Relaxed structures from a DFT study of cleavage through a sheet of La on Cu sites in the (111) plane of Cu (Fm-3m); 4.52 La per nm² or 1 per 4 primitive cells of the plane, neutral cell, cut between atomic planes 2.06 Å apart

They can include metastable forms, forms that only their symmetry keeps from distorting, and reference structures, such as a clean host or a free molecule. Many lattices were held, and may come from another functional. Learned potentials proposed many of the starting structures, and made any amorphous part.

A slab (27 Cu and 1 La atoms), relaxed in r2SCAN with the first 4 atoms held:
28
Lattice="5.0534 0 0 2.5267 4.3764 0 0 0 24.9" pbc="T T F"
Cu 1.264 0.728 12.439
Cu 3.791 0.728 12.439
Cu 2.528 2.917 12.439
Cu 5.054 2.917 12.439
Cu 1.264 0.728 6.293
Cu 3.791 0.73 6.289
Cu 2.529 2.916 6.289
Cu 5.053 2.916 6.289
Cu 2.528 1.458 8.334
Cu 5.054 1.458 8.334
Cu 3.791 3.646 8.334
Cu 6.318 3.646 8.336
Cu 0.002 0 10.384
Cu 2.526 0 10.384
Cu 1.264 2.186 10.384
Cu 3.791 2.187 10.386
Cu 2.528 1.458 14.494
Cu 5.054 1.458 14.494
Cu 3.791 3.645 14.494
Cu 6.318 3.646 14.511
Cu 3.791 2.187 16.533
Cu 0.021 0.011 16.561
Cu 2.507 0.011 16.561
Cu 1.264 2.164 16.561
Cu 3.791 0.737 18.561
Cu 2.535 2.912 18.561
Cu 5.047 2.912 18.561
La 1.264 0.728 19.978

A periodic cell of the crystal with a sheet of the guest (Cu27La), relaxed in r2SCAN with its height free:
{"group": "R-3m", "cell": {"a": 5.053, "c": 45.146}, "sites": [["Cu", "6c", 0, 0, 0.1432], ["Cu", "6c", 0, 0, 0.2853], ["Cu", "6c", 0, 0, 0.4331], ["Cu", "9e", 0, 0.5, 0], ["Cu", "18h", 0.0023, 0.5011, 0.856], ["Cu", "18h", 0.004, 0.502, 0.431], ["Cu", "18h", 0.0099, 0.505, 0.2796], ["La", "3a", 0, 0, 0]]}

A periodic cell of the crystal with a sheet of the guest (27 Cu and 1 La atoms), relaxed in r2SCAN with its height free:
28
Lattice="5.0534 0 0 2.5267 4.3764 0 -2.5267 -1.4588 16.6067" pbc="T T T"
Cu 1.261 0.697 1.958
Cu 3.787 0.681 2.089
Cu 2.509 2.894 2.099
Cu 5.065 2.894 2.093
Cu 2.514 1.424 4.115
Cu 5.056 1.424 4.113
Cu 3.786 3.626 4.116
Cu 6.311 3.618 4.166
Cu -0.002 -0.023 6.176
Cu 2.514 -0.023 6.177
Cu 1.256 2.154 6.176
Cu 3.783 2.161 6.167
Cu 1.254 0.707 8.245
Cu 3.781 0.705 8.229
Cu 2.516 2.896 8.228
Cu 5.046 2.895 8.229
Cu 1.251 -0.751 10.282
Cu -1.275 -0.749 10.298
Cu -0.016 1.442 10.284
Cu 2.517 1.442 10.282
Cu 0.005 -0.004 12.343
Cu 2.493 -0.005 12.338
Cu 1.248 2.149 12.344
Cu 3.773 2.174 12.33
Cu 3.768 0.722 14.345
Cu 2.51 2.906 14.348
Cu 5.029 2.907 14.345
La 1.238 0.725 16.065
